Relaxed surfaces of CuCrSnSe4 (Imma)

Miller indices refer to the conventional cell with roughly a = 7.6 Å, b = 7.7 Å, c = 10.8 Å. A slab's termination, or an adsorbate's site, needn't be the most stable one. Unless it was free, the lattice is the bulk crystal's, which may come from another functional.

A (011) slab (8 Cr, 8 Cu, 32 Se and 8 Sn atoms, net moment 1.2 μB), relaxed in r2SCAN:
56
Lattice="7.5442 0 0 0 13.1563 0 0 0 26.7419" pbc="T T F"
Sn 0 10.841 7.016
Se 1.9 5.238 8.631
Se 5.644 5.238 8.631
Cu 3.772 0.105 8.681
Se 1.86 11.915 8.722
Se 5.684 11.915 8.722
Se 0 2.302 8.845
Se 3.772 2.383 8.805
Se 3.772 8.902 8.844
Cu 0 6.535 8.867
Se 0 8.873 8.88
Sn 3.772 6.522 10.067
Cr 1.901 3.305 10.24
Cr 5.643 3.305 10.24
Sn 0 0.064 10.258
Cr 1.907 9.875 10.286
Cr 5.637 9.875 10.286
Se 0 4.35 11.674
Se 3.772 4.342 11.681
Se 1.884 7.769 11.713
Se 5.66 7.769 11.713
Se 0 10.921 11.686
Se 3.772 10.898 11.705
Se 1.917 1.228 11.761
Se 5.627 1.228 11.761
Cu 0 6.57 12.641
Cu 3.772 13.124 12.652
Sn 0 2.298 13.378
Sn 3.772 8.75 13.364
Cu 3.772 4.477 14.1
Cu 0 11.08 14.089
Se 0 0.149 15.037
Se 1.888 3.278 15.029
Se 5.656 3.278 15.029
Se 1.855 9.82 14.981
Se 5.689 9.82 14.981
Se 3.772 0.126 15.056
Se 0 6.705 15.061
Se 3.772 6.698 15.068
Cr 1.865 1.172 16.456
Cr 5.679 1.172 16.456
Cr 1.871 7.742 16.502
Cr 5.673 7.742 16.502
Sn 3.772 10.983 16.484
Sn 0 4.526 16.675
Se 0 2.145 17.897
Se 3.772 2.174 17.862
Cu 3.772 4.513 17.875
Se 0 8.665 17.937
Se 3.772 8.745 17.897
Se 1.912 12.288 18.02
Se 5.632 12.288 18.02
Se 1.872 5.809 18.111
Se 5.672 5.809 18.111
Cu 0 10.943 18.061
Sn 3.772 0.206 19.726

A (011) slab (8 Cr, 8 Cu, 32 Se and 8 Sn atoms), relaxed in r2SCAN with the first 22 atoms held:
56
Lattice="7.5442 0 0 0 13.1563 0 0 0 26.0147" pbc="T T F"
Se 0 2.194 11.686
Se 3.772 2.21 11.674
Se 1.905 5.681 11.746
Se 5.64 5.681 11.746
Se 0 8.788 11.674
Se 3.772 8.772 11.686
Se 1.868 12.259 11.746
Se 5.677 12.259 11.746
Cu 3.772 4.428 12.644
Cu 0 11.007 12.644
Sn 3.772 0.126 13.371
Sn 0 6.704 13.371
Cu 0 2.401 14.098
Cu 3.772 8.979 14.098
Se 1.868 1.149 14.996
Se 5.677 1.149 14.996
Se 1.905 7.727 14.996
Se 5.64 7.727 14.996
Se 0 4.619 15.068
Se 3.772 4.636 15.056
Se 0 11.214 15.056
Se 3.772 11.197 15.068
Sn 0 2.098 7.001
Sn 3.772 8.676 7.001
Cu 3.772 4.452 8.523
Cu 0 11.03 8.523
Se 1.836 3.195 8.69
Se 5.708 3.195 8.69
Se 1.936 9.773 8.69
Se 5.608 9.773 8.69
Se 3.772 0.172 8.833
Se 0 6.75 8.833
Se 0 0.154 8.86
Se 3.772 6.732 8.86
Cr 1.906 1.17 10.259
Cr 5.638 1.17 10.259
Sn 0 4.493 10.252
Cr 1.866 7.748 10.259
Cr 5.678 7.748 10.259
Sn 3.772 11.071 10.252
Cr 1.897 5.652 16.49
Cr 5.647 5.652 16.49
Cr 1.875 12.23 16.49
Cr 5.669 12.23 16.49
Sn 3.772 2.415 16.635
Sn 0 8.993 16.635
Cu 0 2.322 17.701
Cu 3.772 8.9 17.701
Se 0 0.004 17.926
Se 3.772 0.059 17.886
Se 0 6.637 17.886
Se 3.772 6.582 17.926
Se 1.869 3.673 18.063
Se 5.676 3.673 18.063
Se 1.904 10.251 18.063
Se 5.641 10.251 18.063

A (110) slab (8 Cr, 8 Cu, 32 Se and 8 Sn atoms), relaxed in r2SCAN:
56
Lattice="10.6907 0 0 0 10.757 0 0 0 25.0356" pbc="T T F"
Se 10.426 2.737 8.082
Se 5.493 2.63 8.226
Se 8.059 0.106 8.334
Se 2.674 5.487 8.321
Se 0.137 7.989 8.269
Se 5.109 8.123 8.345
Se 8.01 5.16 8.647
Sn 0.056 5.386 8.642
Se 2.678 10.527 8.613
Sn 5.479 0.071 8.696
Cr 7.968 2.628 8.67
Cr 2.577 7.97 8.725
Cu 1.075 1.342 9.365
Cu 3.924 3.864 9.622
Cu 9.325 9.278 9.693
Se 5.472 5.194 11.036
Sn 5.41 7.907 10.988
Se 8.013 2.693 11.119
Se 2.719 2.436 11.231
Cr 8.025 5.255 11.172
Se 8.066 7.82 11.239
Se 2.709 8.052 11.167
Se 0.123 10.561 11.182
Cr 2.684 10.596 11.227
Se 10.584 5.245 11.265
Se 5.238 10.616 11.291
Sn 10.652 2.575 11.371
Cu 6.795 1.196 12.517
Cu 1.449 6.567 12.527
Sn 5.307 5.187 13.674
Se 5.238 2.517 13.779
Se 8.064 5.326 13.813
Cr 8.029 7.923 13.817
Se 10.583 7.902 13.753
Se 2.72 10.699 13.805
Cr 2.68 2.508 13.871
Se 2.668 5.07 13.925
Se 5.468 7.959 13.862
Se 8.055 10.467 13.877
Se 0.126 2.568 14.008
Sn 0.064 10.612 14.055
Cu 9.268 3.899 15.422
Cu 3.979 9.241 15.351
Cu 6.416 6.424 15.681
Sn 0.134 7.692 16.348
Cr 7.922 10.549 16.319
Sn 5.401 2.376 16.402
Se 2.665 2.602 16.397
Cr 2.622 5.135 16.374
Se 8.023 7.992 16.431
Se 8.019 2.275 16.723
Se 2.713 7.656 16.71
Se 10.455 10.397 16.698
Se 0.147 5.133 16.818
Se 5.482 10.531 16.775
Se 5.079 5.025 16.963

A (010) slab (8 Cr, 8 Cu, 32 Se and 8 Sn atoms), relaxed in r2SCAN:
56
Lattice="7.5442 0 0 0 10.6907 0 0 0 29.616" pbc="T T F"
Sn 3.772 5.184 6.903
Se 3.772 2.568 7.275
Se 0 2.701 7.404
Se 1.853 0.119 8.879
Se 5.691 0.119 8.879
Cr 1.856 2.652 8.998
Cr 5.688 2.652 8.998
Se 1.919 5.229 8.959
Se 5.625 5.229 8.959
Cu 0 6.35 9.646
Cu 3.772 9.94 9.854
Sn 0 0.03 10.773
Se 3.772 2.629 10.78
Se 0 2.699 10.808
Sn 3.772 5.278 10.956
Se 0 8.028 11.22
Se 3.772 8.02 11.217
Se 1.874 10.569 12.84
Se 5.67 10.569 12.84
Cu 3.772 1.379 12.854
Cu 0 3.958 12.861
Se 1.882 5.478 12.887
Se 5.662 5.478 12.887
Cr 1.89 8.029 12.951
Cr 5.654 8.029 12.951
Se 0 8.006 14.697
Se 3.772 8.047 14.691
Sn 0 0.012 14.769
Sn 3.772 5.357 14.847
Se 0 2.702 14.925
Se 3.772 2.661 14.919
Se 1.89 0.133 16.729
Se 5.654 0.133 16.729
Cr 1.882 2.683 16.665
Cr 5.662 2.683 16.665
Se 1.898 5.224 16.776
Se 5.646 5.224 16.776
Cu 0 6.724 16.762
Cu 3.772 9.303 16.755
Se 0 2.674 18.399
Se 3.772 2.683 18.397
Sn 0 10.623 18.66
Sn 3.772 5.375 18.843
Se 0 7.974 18.836
Se 3.772 8.045 18.808
Cu 0 4.595 19.761
Cu 3.772 1.004 19.97
Cr 1.916 7.997 20.618
Cr 5.628 7.997 20.618
Se 1.919 5.464 20.737
Se 5.626 5.464 20.737
Se 1.853 10.574 20.657
Se 5.691 10.574 20.657
Se 3.772 8.041 22.211
Se 0 7.913 22.341
Sn 0 10.529 22.713

A (010) slab (8 Cr, 8 Cu, 32 Se and 8 Sn atoms), relaxed in r2SCAN:
56
Lattice="7.5442 0 0 0 10.6907 0 0 0 29.616" pbc="T T F"
Sn 3.772 5.179 6.923
Se 3.772 2.558 7.282
Se 0 2.778 7.418
Se 1.86 0.122 8.887
Se 5.684 0.122 8.887
Cr 1.855 2.636 9.001
Cr 5.69 2.636 9.001
Se 1.918 5.23 8.968
Se 5.626 5.23 8.968
Cu 0 6.352 9.65
Cu 3.772 9.932 9.868
Sn 0 0.024 10.782
Se 3.772 2.629 10.781
Se 0 2.691 10.809
Sn 3.772 5.277 10.95
Se 0 8.026 11.227
Se 3.772 8.017 11.224
Se 1.876 10.569 12.846
Se 5.668 10.569 12.846
Cu 3.772 1.382 12.851
Cu 0 3.956 12.86
Se 1.882 5.475 12.885
Se 5.662 5.475 12.885
Cr 1.889 8.028 12.954
Cr 5.655 8.028 12.954
Se 0 8.003 14.697
Se 3.772 8.045 14.692
Sn 0 0.01 14.77
Sn 3.772 5.356 14.846
Se 0 2.699 14.924
Se 3.772 2.658 14.919
Se 1.89 0.129 16.731
Se 5.654 0.129 16.731
Cr 1.883 2.682 16.662
Cr 5.661 2.682 16.662
Se 1.896 5.224 16.77
Se 5.648 5.224 16.77
Cu 0 6.727 16.765
Cu 3.772 9.301 16.756
Se 0 2.672 18.392
Se 3.772 2.681 18.389
Sn 0 10.622 18.666
Sn 3.772 5.369 18.834
Se 0 7.974 18.835
Se 3.772 8.036 18.807
Cu 0 4.587 19.748
Cu 3.772 1.006 19.965
Cr 1.917 7.981 20.616
Cr 5.627 7.981 20.616
Se 1.854 10.575 20.648
Se 5.69 10.575 20.648
Se 1.912 5.467 20.729
Se 5.632 5.467 20.729
Se 3.772 8.123 22.198
Se 0 7.903 22.334
Sn 0 10.524 22.694

A (121) slab (16 Cr, 16 Cu, 64 Se and 16 Sn atoms), relaxed in r2SCAN with the first 38 atoms held:
112
Lattice="13.0845 0 0 4.3851 14.5181 0 0 0 27.2319" pbc="T T F"
Cu 5.532 4.327 11.6
Cu 7.724 11.586 11.6
Se 2.192 1.4 11.844
Se 4.385 8.659 11.844
Se 3.196 4.869 11.937
Se 5.389 12.128 11.937
Se 9.928 4.982 12.007
Se 12.12 12.241 12.007
Se 8.734 1.227 12.122
Se 10.927 8.486 12.122
Cr 12.006 6.247 12.794
Cr 14.198 13.506 12.794
Se 13.085 4.007 13.466
Se 15.278 11.266 13.466
Se 11.892 0.252 13.581
Se 14.084 7.511 13.581
Se 5.539 0.366 13.651
Se 6.543 3.834 13.744
Se 7.731 7.625 13.651
Se 8.735 11.093 13.744
Cu 3.203 0.907 13.988
Cu 5.396 8.166 13.988
Cr 7.639 1.605 14.422
Sn 2.193 5.234 14.422
Sn 8.735 5.234 14.422
Cr 9.831 8.864 14.422
Sn 4.385 12.493 14.422
Sn 10.927 12.493 14.422
Cu 12.074 2.302 14.856
Cu 14.267 9.561 14.856
Se 10.927 6.634 15.1
Se 13.119 13.893 15.1
Se 9.738 2.844 15.193
Se 11.931 10.103 15.193
Se 3.385 2.957 15.263
Se 5.578 10.216 15.263
Se 4.385 6.461 15.378
Se 6.577 13.72 15.378
Se 5.732 4.379 6.841
Se 7.925 11.638 6.841
Se 4.342 0.597 7.245
Se 6.535 7.856 7.245
Sn 13.099 2.118 7.791
Sn 15.291 9.377 7.791
Sn 6.486 2.124 7.993
Cr 7.535 5.65 8.028
Sn 8.678 9.383 7.993
Cr 9.728 12.909 8.028
Cu 3.81 4.804 8.054
Cu 6.003 12.063 8.054
Se 9.75 6.89 8.222
Se 11.943 14.149 8.222
Se 8.723 3.454 8.5
Se 10.916 10.713 8.5
Se 3.359 7.039 8.713
Se 5.552 14.298 8.713
Se 2.226 3.26 8.885
Se 4.419 10.519 8.885
Cr 3.245 1.011 9.513
Cr 5.437 8.271 9.513
Se 6.484 6.024 10.217
Cu 10.957 6.849 10.198
Se 8.676 13.283 10.217
Cu 13.15 14.108 10.198
Se 5.324 2.28 10.344
Se 12.062 2.4 10.3
Se 7.516 9.539 10.344
Se 14.254 9.659 10.3
Se 13.113 5.85 10.449
Se 15.305 13.109 10.449
Cu 9.633 2.959 10.654
Cu 11.826 10.218 10.654
Sn 6.398 0.003 11.22
Sn 13.077 0.032 11.168
Cr 14.166 3.608 11.166
Sn 8.59 7.262 11.22
Sn 15.27 7.291 11.168
Cr 16.358 10.867 11.166
Cr 5.434 4.245 16.053
Cr 7.627 11.504 16.053
Se 6.543 2.026 16.68
Se 8.735 9.285 16.68
Se 7.524 5.51 16.828
Se 9.717 12.769 16.828
Se 13.172 1.746 16.854
Se 14.31 5.604 16.865
Se 15.365 9.005 16.854
Se 16.503 12.863 16.865
Cu 12.011 6.119 17.24
Cu 14.204 13.378 17.24
Cu 4.92 0.485 17.377
Cu 7.113 7.745 17.377
Sn 8.868 3.043 17.739
Cr 3.335 6.83 17.678
Sn 11.061 10.302 17.739
Cr 5.527 14.089 17.678
Sn 2.222 3.193 17.778
Sn 4.415 10.452 17.778
Se 4.4 4.638 18.355
Se 6.592 11.897 18.355
Se 9.851 0.817 18.716
Se 3.079 0.868 18.711
Se 5.271 8.127 18.711
Se 12.043 8.076 18.716
Se 11.347 4.381 18.834
Se 13.539 11.64 18.834
Cr 12.038 1.855 18.98
Cr 14.231 9.114 18.98
Se 2.206 7.232 19.829
Se 4.398 14.491 19.829
Se 13.41 3.644 19.913
Se 15.603 10.903 19.913
